Relaxed structures: P4/mmm TiAlN2(001) [rock salt (100)] on Fm-3m MgO(100)

1 cell of TiAlN2(001) on 1 of MgO(100), with [010] along [011]; the film is strained by +1.2% and +1.2% in the plane and −0.5% along its normal. The learned potential PET-MAD placed the film on the substrate, for up to three pairs of terminations. DFT then relaxed up to 6 Å on each side of the interface, with the rest of the substrate held and the rest of the film rigid, and the same atoms of each slab alone.

The interface (3 Al, 9 Mg, 6 N, 9 O and 3 Ti atoms), relaxed in r2SCAN+rVV10:
30
Lattice="2.9591 0 0 0 2.9591 0 0 0 43.2" pbc="T T F"
O 1.477 1.479 7.038
Mg 2.956 0 7.054
Mg 1.477 1.479 9.143
O 2.956 2.958 9.162
Mg 2.957 2.959 11.237
O 1.478 1.479 11.255
O 0 0 13.337
Mg 1.48 1.48 13.337
Mg 0 0 15.43
O 1.48 1.48 15.43
O 0 0 17.522
Mg 1.48 1.48 17.522
Mg 0 0 19.61
O 1.48 1.479 19.625
Mg 1.48 1.479 21.71
O 0.001 2.959 21.719
O 1.481 1.479 23.829
Mg 0.001 2.958 23.801
Al 1.481 1.479 25.885
N 0.001 2.958 25.863
N 1.481 1.478 27.965
Ti 0.002 2.958 27.979
Al 1.481 1.478 30.052
N 0.002 2.958 30.062
N 1.482 1.478 32.133
Ti 0.002 2.958 32.133
Al 1.483 1.478 34.197
N 0.001 2.958 34.197
N 1.477 1.478 36.231
Ti 2.956 2.957 36.189

The strained slab of P4/mmm TiAlN2(001) [rock salt (100)] alone (3 Al, 6 N and 3 Ti atoms), relaxed in r2SCAN+rVV10:
12
Lattice="2.9591 0 0 0 2.9591 0 0 0 24" pbc="T T F"
N 0.006 2.956 6.784
Al 1.487 1.477 6.896
N 1.487 1.476 8.933
Ti 0.007 2.956 8.926
Al 1.487 1.476 11.008
N 0.007 2.956 11.015
N 1.487 1.476 13.085
Ti 0.008 2.955 13.085
Al 1.488 1.476 15.149
N 0.006 2.955 15.149
Ti 0.003 2.954 17.141
N 1.483 1.476 17.183

The interface (3 Al, 9 Mg, 6 N, 9 O and 3 Ti atoms), relaxed in r2SCAN+rVV10:
30
Lattice="2.9591 0 0 0 2.9591 0 0 0 43.2" pbc="T T F"
O 1.477 1.479 6.947
Mg 2.956 0 6.963
Mg 1.477 1.479 9.051
O 2.956 2.958 9.07
Mg 2.957 2.959 11.146
O 1.478 1.479 11.163
O 0 0 13.246
Mg 1.48 1.48 13.246
Mg 0 0 15.338
O 1.48 1.48 15.338
O 0 0 17.431
Mg 1.48 1.48 17.431
O 1.481 1.479 19.531
Mg 0.001 2.958 19.522
Mg 1.482 1.478 21.617
O 0.003 2.957 21.628
O 1.483 1.477 23.713
Mg 0.004 2.957 23.728
Ti 1.484 1.476 25.916
N 0.005 2.956 25.927
N 1.485 1.476 27.978
Al 0.005 2.955 27.973
Ti 1.485 1.476 30.049
N 0.005 2.955 30.052
N 1.485 1.476 32.128
Al 0.005 2.955 32.128
Ti 1.484 1.476 34.196
N 0.004 2.955 34.187
Al 0.005 2.958 36.246
N 1.48 1.476 36.333

The strained slab of P4/mmm TiAlN2(001) [rock salt (100)] alone (3 Al, 6 N and 3 Ti atoms), relaxed in r2SCAN+rVV10:
12
Lattice="2.9591 0 0 0 2.9591 0 0 0 24" pbc="T T F"
Ti 1.486 1.475 6.804
N 0.006 2.955 6.776
N 1.486 1.475 8.827
Al 0.006 2.955 8.841
Ti 1.486 1.475 10.91
N 0.006 2.955 10.906
N 1.486 1.475 12.98
Al 0.006 2.955 12.98
Ti 1.485 1.475 15.048
N 0.005 2.955 15.039
Al 0.006 2.957 17.099
N 1.48 1.476 17.186
